Relaxed structures: Cd2AsBr

Films of Cd2AsBr with (11-20) faces were cut to different thicknesses. Each has the bulk's composition, and bare surfaces. Indices refer to the conventional cell of the ordered crystal (P3m1). The in-plane lattice was held at the bulk's, and all atoms relaxed.

The (11-20) surface of Cd2AsBr (P3m1), 4.2 Å film, relaxed in PBEsol (Quantum ESPRESSO):
8
Lattice="7.0658 0 0 0 7.2137 0 0 0 15.0816" pbc="T T F"
As 3.281 3.381 6.19
Br 6.985 6.491 6.304
Cd 4.554 5.605 7.061
Cd 1.775 1.356 7.424
Cd 1.775 4.963 7.658
Cd 4.554 1.998 8.021
Br 6.985 2.884 8.777
As 3.281 6.988 8.892

The (11-20) surface of Cd2AsBr (P3m1), 6.2 Å film, relaxed in PBEsol (Quantum ESPRESSO):
12
Lattice="7.0658 0 0 0 7.2137 0 0 0 17.1631" pbc="T T F"
As 2.814 3.678 6.341
Br 0.085 6.404 6.356
Cd 4.73 5.373 6.831
Cd 1.917 1.223 6.87
Br 6.93 2.548 8.582
Cd 4.175 2.659 8.582
Cd 1.837 4.78 8.582
As 3.619 7.153 8.582
Cd 1.917 1.223 10.293
Cd 4.73 5.373 10.332
As 2.814 3.678 10.822
Br 0.085 6.404 10.807

The (11-20) surface of Cd2AsBr (P3m1), 8.3 Å film, relaxed in PBEsol (Quantum ESPRESSO):
16
Lattice="7.0658 0 0 0 7.2137 0 0 0 19.2447" pbc="T T F"
Br 0.107 6.425 5.898
As 2.859 3.596 6.481
Cd 4.78 5.41 6.629
Cd 1.724 1.206 7.04
Cd 1.75 5.242 8.168
As 3.732 7.139 8.247
Cd 4.113 2.589 8.588
Br 7.059 2.056 9.03
Br 7.059 5.663 10.215
Cd 4.113 6.196 10.657
As 3.732 3.532 10.998
Cd 1.75 1.635 11.077
Cd 1.724 4.813 12.205
Cd 4.78 1.803 12.616
As 2.859 7.203 12.764
Br 0.107 2.818 13.347
